Relaxed structures from a DFT study of gaseous BMe(NMe2)2; name: bis(dimethylamino)(methyl)borane

They can include metastable forms and fragments. An ion may have rearranged or come apart. Learned potentials proposed many of the starting structures.

The neutral form of BMe(NMe2)2 (1 B, 5 C, 15 H and 2 N atoms, singlet), relaxed in ωB97X-D3(BJ):
23
pbc="F F F"
B -0.124 0.336 0.394
C -0.569 1.305 1.581
H -1.425 0.861 2.118
H 0.21 1.471 2.338
H -0.904 2.292 1.221
C -0.529 -0.2 -2.068
N -0.976 0.209 -0.75
C -2.352 0.667 -0.76
H -0.956 -1.172 -2.383
H 0.565 -0.27 -2.104
H -0.838 0.551 -2.818
H -2.69 0.924 0.251
H -3.024 -0.121 -1.147
H -2.482 1.557 -1.405
C 2.198 -0.073 1.346
N 1.089 -0.424 0.482
C 1.279 -1.722 -0.139
H 2.095 0.949 1.729
H 3.152 -0.12 0.788
H 2.287 -0.762 2.208
H 2.056 -1.711 -0.927
H 0.342 -2.088 -0.575
H 1.598 -2.458 0.623

The cation of BMe(NMe2)2 (1 B, 5 C, 15 H and 2 N atoms, charge +1, doublet), relaxed in ωB97X-D3(BJ):
23
pbc="F F F"
B -0.284 0.23 0.426
C -0.769 0.72 1.843
H -1.689 0.186 2.132
H -0.033 0.557 2.644
H -1.013 1.795 1.826
C -0.397 -0.082 -2.075
N -0.935 0.334 -0.782
C -2.262 0.945 -0.892
H -1.05 -0.84 -2.536
H 0.613 -0.499 -1.973
H -0.341 0.782 -2.756
H -2.643 1.229 0.096
H -2.964 0.23 -1.349
H -2.215 1.842 -1.528
C 2.278 0.298 0.705
N 1.082 -0.461 0.428
C 1.186 -1.899 0.366
H 2.032 1.349 0.9
H 2.948 0.229 -0.171
H 2.812 -0.141 1.566
H 2.128 -2.197 -0.119
H 0.317 -2.321 -0.154
H 1.2 -2.287 1.404
